Computed properties of Cs2In2Bi2S (I4/mmm)

This crystal was built from Cs2Lu2Bi2S (I4/mmm; itself a constructed crystal) by replacing Lu by In.

How was it computed?
VASP relaxed the cell in r2SCAN, with PBE PAW potentials (S, In_d, Cs_sv, Bi_d), a 500 eV cutoff, Gaussian smearing of 0.1 eV. That geometry also served for the hybrid HSE06 (VASP). A copy was also relaxed with PBEsol (VASP).

Computing times, on virtual CPUs of a shared Intel Xeon server
Method | k-points | One run
r2SCAN (VASP) | 8×8×8 | not given
r2SCAN (GPAW) | 8×8×8 | 17 min on 8 CPUs
PBEsol (VASP) | 8×8×8 | not given
HSE06 (VASP) | 6×6×6 | not given
One run is the wall time to compute the 7-atom cell from scratch, at fixed geometry with those k-points, plus any analysis of its bands, orbitals and charges, which differs between methods. HSE06 (VASP) takes its exact exchange from every second k-point along each axis.

A machine-learned potential finds that this structure, once disturbed, distorts and gains at least 6 meV per atom. The formation energy's elemental references include the S8 molecule. HSE06 tends to make a metal's bands too wide and its moments too large, so a GGA is often nearer to measurement. The density of states is a broadened average over interpolated bands, and can be 20% or more from the value at the Fermi level itself.

Where are the atoms?
The crystal is tetragonal (I4/mmm). Its primitive cell in extended XYZ format, in Å:
7
Lattice="0 0 5.493 -5.493 0 0 2.7465 -9.275 2.7465" pbc="T T T"
S 0 0 0
Cs -2.747 -6.061 2.747
Cs 0 -3.214 5.493
In 0 0 2.747
In -2.747 0 0
Bi -2.747 -1.661 2.747
Bi 0 -7.614 5.493

What does the calculation predict?
Method | Formation energy (eV/atom) | Volume per atom (Å³) | Density of states at E_F (states/eV per atom)
r2SCAN | −0.447 | 39.98 | 0.45
HSE06 | n/a | n/a | 0.36
PBEsol | −0.360 | 38.41 | 0.43

It has no band gap in r2SCAN, and the states at the Fermi level are mainly Bi p. It has none in HSE06 either.

What is known of its stability?
At 0 K, the machine-learned potential PET-MAD-S 1.6 finds a vibration that is very soft or unstable.